Relaxed point defects in Ta4Ga2N (Pbam)

Each is one defect in a periodic cell, named by the atoms that it adds and removes. Nearby atoms may have rearranged, and its site needn't be the most stable one. Unless it was free, the lattice is the bulk crystal's, which may come from another functional.

One N vacancy (Ga16N7Ta32), relaxed in r2SCAN:
55
Lattice="-7.2059 0 6.0805 -7.2059 0 -6.0805 0 -9.8575 0" pbc="T T T"
Ta -8.09 -8.008 -4.56
Ta -6.322 -1.849 -4.56
Ga -10.354 -8.596 -3.077
Ga -4.058 -1.261 -3.077
Ta -5.862 -9.065 -2.988
Ga -6.758 -6.17 -3.041
Ta -9.498 -5.735 -3.046
Ta -4.913 -4.123 -3.046
Ga -7.654 -3.687 -3.041
Ta -8.55 -0.792 -2.988
Ta -8.198 -7.938 -1.536
Ta -11.818 -6.877 -1.521
Ta -4.612 -6.877 -1.519
N -10.809 -4.929 -1.52
N -3.603 -4.929 -1.52
Ta -9.8 -2.981 -1.519
Ta -2.594 -2.981 -1.521
Ta -6.214 -1.919 -1.536
N -7.206 0 -1.506
Ta -13.068 -9.065 -0.052
Ta -1.344 -0.792 -0.052
Ta -5.885 -9.069 0.021
Ga -10.36 -8.609 0.011
Ga -3.148 -8.596 0.037
Ga -13.964 -6.17 0.001
Ga -6.772 -6.177 -0.016
Ta -9.505 -5.709 -0.001
Ta -2.292 -5.735 0.005
Ta -12.119 -4.123 0.005
Ta -4.907 -4.149 -0.001
Ga -7.64 -3.681 -0.016
Ga -0.448 -3.687 0.001
Ga -11.264 -1.261 0.037
Ga -4.052 -1.248 0.011
Ta -8.527 -0.788 0.021
Ta -8.204 -7.905 1.52
Ta -11.807 -6.866 1.52
Ta -4.638 -6.87 1.52
N -10.812 -4.92 1.52
N -3.599 -4.937 1.52
Ta -9.773 -2.987 1.52
Ta -2.605 -2.991 1.52
Ta -6.208 -1.953 1.52
N -7.206 0 1.52
Ta -5.885 -9.069 3.019
Ga -10.36 -8.609 3.029
Ta -9.505 -5.709 3.041
Ta -4.907 -4.149 3.041
Ga -4.052 -1.248 3.029
Ta -8.527 -0.788 3.019
Ga -6.772 -6.177 3.057
Ga -7.64 -3.681 3.057
N -7.206 0 4.546
Ta -8.198 -7.938 4.576
Ta -6.214 -1.919 4.576
